Crystal record: Cu2In2SiGeSe8 (C2)

Cu2In2SiGeSe8 was modelled from CuInSiSe4 (I-4; itself a constructed crystal) by replacing 50% of the Si by Ge in an ordered pattern.

How was it computed?
VASP relaxed the cell in HSE06, with PBE PAW potentials (Si, Cu, Ge_d, Se, In_d), a 500 eV cutoff, Gaussian smearing of 0.02 eV, 25% exact exchange screened at 0.2 1/Å, and energies, forces and stresses corrected to twice the k-points along each axis by r2SCAN's change. A copy was also relaxed with r2SCAN (VASP) and the machine-learned potential PET-OMAD-S.

Computing times, on virtual CPUs of a shared AMD EPYC server
Method | k-points | One run
HSE06 (VASP) | 2×2×2 | 5.1 min on 16 CPUs
r2SCAN (VASP) | 4×4×4 | 2.8 min on 16 CPUs
OFR2 (VASP) | 4×4×4 | 5.9 min on 6 CPUs
SOGGA11-X (VASP) | 3×3×2 | 9.4 min on 16 CPUs
G0W0@HSE06 (VASP) | 2×2×1 | 56 min on 16 CPUs
evGW@r2SCAN (VASP) | 2×2×1 | 33 min on 16 CPUs
PET-OMAD-S | n/a | under 1 s on 1 CPU
One run is the wall time to compute the 14-atom cell from scratch, at fixed geometry with those k-points, plus any analysis of its bands, orbitals and charges, which differs between methods. Semilocal runs correct the energies, forces and stresses of HSE06 (VASP) for a coarse k-mesh, and a single run's time leaves them out.

The HSE06 k-mesh is coarse, which can put its gap about 0.1 eV off.

Where are the atoms?
Monoclinic, C2 (No. 5), with a = 8.302 Å, b = 10.479 Å, c = 8.312 Å, β = 90.0°
Ge 2a (0, 0.0013, 0)
Si 2b (0, 0.4986, 1/2)
Cu 4c (0.253, 0.2499, 0.251)
Se 4c (0.489, 0.3884, 0.246), 4c (0.011, 0.3869, 0.265), 4c (0.246, 0.1156, 0.011), 4c (0.263, 0.1094, 0.488)
In 4c (0.251, 0.2498, 0.747)

What does the calculation predict?
Method | Band gap (eV) | Formation energy (eV/atom) | Volume per atom (Å³) | Bulk modulus (GPa)
HSE06 | 2.04 | −0.522 | 25.83 | n/a
r2SCAN | 1.21 | −0.501 | 25.47 | n/a
PET-OMAD-S | n/a | −0.376 | 24.67 | 35

In HSE06 the gap is direct in this ordered cell; the valence edge is mainly Se p and Cu d. evGW@r2SCAN tends to overestimate gaps. The self-consistent evGW@r2SCAN in the program VASP gives a band gap of 1.92 eV. SOGGA11-X typically makes a semiconductor's gap 1.6 eV too wide. The hybrid SOGGA11-X in the program VASP disagrees on the band gap, giving 3.78 eV.

What is known of its stability?
At 0 K, PET-OMAD-S finds no imaginary vibration in a supercell of 56 atoms.